Relaxed structures from a DFT study of the aqueous cleavage of the Ge-H bond of Ge(SiH3)F2-H (a cluster model of SiGe) by HF2⁻; 3 further explicit waters

They can include metastable forms and fragments. Learned potentials proposed many of the starting structures.

The reactants' complex (4 F, 1 Ge, 11 H, 3 O and 1 Si atoms, charge -1, singlet), relaxed in B3LYP-D4 in a continuum of water:
20
pbc="F F F"
F -1.838 -0.569 -2.328
Ge -0.446 -1.015 -1.247
F 0.261 -2.193 -2.442
Si 1.015 0.856 -1.177
H -1.083 -1.935 -0.212
F -0.932 0.522 2.517
F -1.589 0.661 0.321
O 1.259 -1.042 2.709
O 1.725 -1.888 0.146
O -2.598 2.749 -1.01
H 2.216 0.544 -1.989
H 0.315 2.025 -1.761
H 1.403 1.128 0.224
H -1.244 0.596 1.495
H 0.477 -0.445 2.669
H 1.987 -0.481 3.017
H 1.575 -1.616 1.085
H 1.629 -2.852 0.145
H -1.911 2.968 -1.656
H -2.223 1.989 -0.507

The products' complex (4 F, 1 Ge, 11 H, 3 O and 1 Si atoms, charge -1, singlet), relaxed in B3LYP-D4 in a continuum of water:
20
pbc="F F F"
F 2.117 1.079 2.084
Ge 0.358 0.877 1.478
F 0.617 2.319 0.43
Si 0.755 -1.389 0.818
H -1.847 -1.621 2.995
F -0.212 1.463 3.067
F -1.458 0.932 0.91
O 1.991 1.651 -1.98
O 0.239 -0.289 -2.931
O -2.097 0.254 -1.609
H -0.482 -1.995 0.283
H 1.819 -1.347 -0.21
H 1.228 -2.108 2.023
H -2.685 -0.513 -1.55
H 1.39 0.948 -2.319
H 1.566 1.948 -1.155
H 0.521 -1.186 -2.695
H -1.316 -1.367 3.478
H -1.895 0.493 -0.676
H -0.61 -0.149 -2.441

An intermediate (4 F, 1 Ge, 11 H, 3 O and 1 Si atoms, charge -1, singlet), relaxed in B3LYP-D4 in a continuum of water:
20
pbc="F F F"
F 1.382 0.593 1.479
Ge 0.627 0.94 -0.304
F -0.314 1.238 -1.964
Si 1.714 3.066 -0.299
H 1.013 -0.475 -0.741
F -1.757 -2.807 -0.854
F -1.006 0.941 0.51
O -1.817 -0.845 -2.872
O 0.736 -1.79 2.448
O -1.654 -1.613 1.224
H 1.482 3.793 -1.57
H 3.168 2.855 -0.094
H 1.16 3.845 0.837
H -1.7 -2.304 0.05
H -1.777 -1.523 -2.171
H -1.273 -0.1 -2.535
H 1.056 -0.915 2.114
H 1.34 -2.444 2.063
H -1.588 -0.662 0.99
H -0.791 -1.794 1.691

An intermediate (4 F, 1 Ge, 11 H, 3 O and 1 Si atoms, charge -1, singlet), relaxed in B3LYP-D4 in a continuum of water:
20
pbc="F F F"
F 0.212 -0.355 1.604
Ge 1.592 -0.784 0.505
F 2.456 -1.632 1.94
Si 1.29 -2.823 -0.706
H 2.579 0.38 0.413
F -3.364 0.725 -0.162
F -1.931 -0.517 -1.441
O 0.11 2.882 -0.311
O -1.564 1.795 1.555
O 0.493 0.304 -1.028
H 2.625 -3.449 -0.864
H 0.672 -2.582 -2.029
H 0.42 -3.693 0.122
H -0.439 -0.015 -1.198
H 0.878 3.274 0.133
H -2.282 1.45 0.975
H -0.969 1.028 1.67
H -2.681 0.117 -0.789
H -0.509 2.623 0.419
H 0.411 1.273 -0.81

An intermediate (4 F, 1 Ge, 11 H, 3 O and 1 Si atoms, charge -1, singlet), relaxed in B3LYP-D4 in a continuum of water:
20
pbc="F F F"
F 0.107 -2.617 -2.575
Ge 0.647 -0.873 -1.954
F 1.173 -1.687 -0.16
Si -1.564 -0.422 -1.157
H 2.103 -1.124 -2.379
F 1.308 0.929 -1.258
F 0.235 -0.059 -3.655
O 0.479 2.439 0.609
O 0.345 -1.261 2.202
O -0.595 1.032 2.354
H -2.56 -0.84 -2.182
H -1.881 -1.161 0.095
H -1.788 1.025 -0.889
H -1.549 0.985 2.164
H 1.259 2.887 0.972
H 0.818 1.849 -0.136
H -0.195 0.043 2.288
H 1.113 -1.35 2.788
H 0.684 -1.433 1.268
H -0.139 1.639 1.604
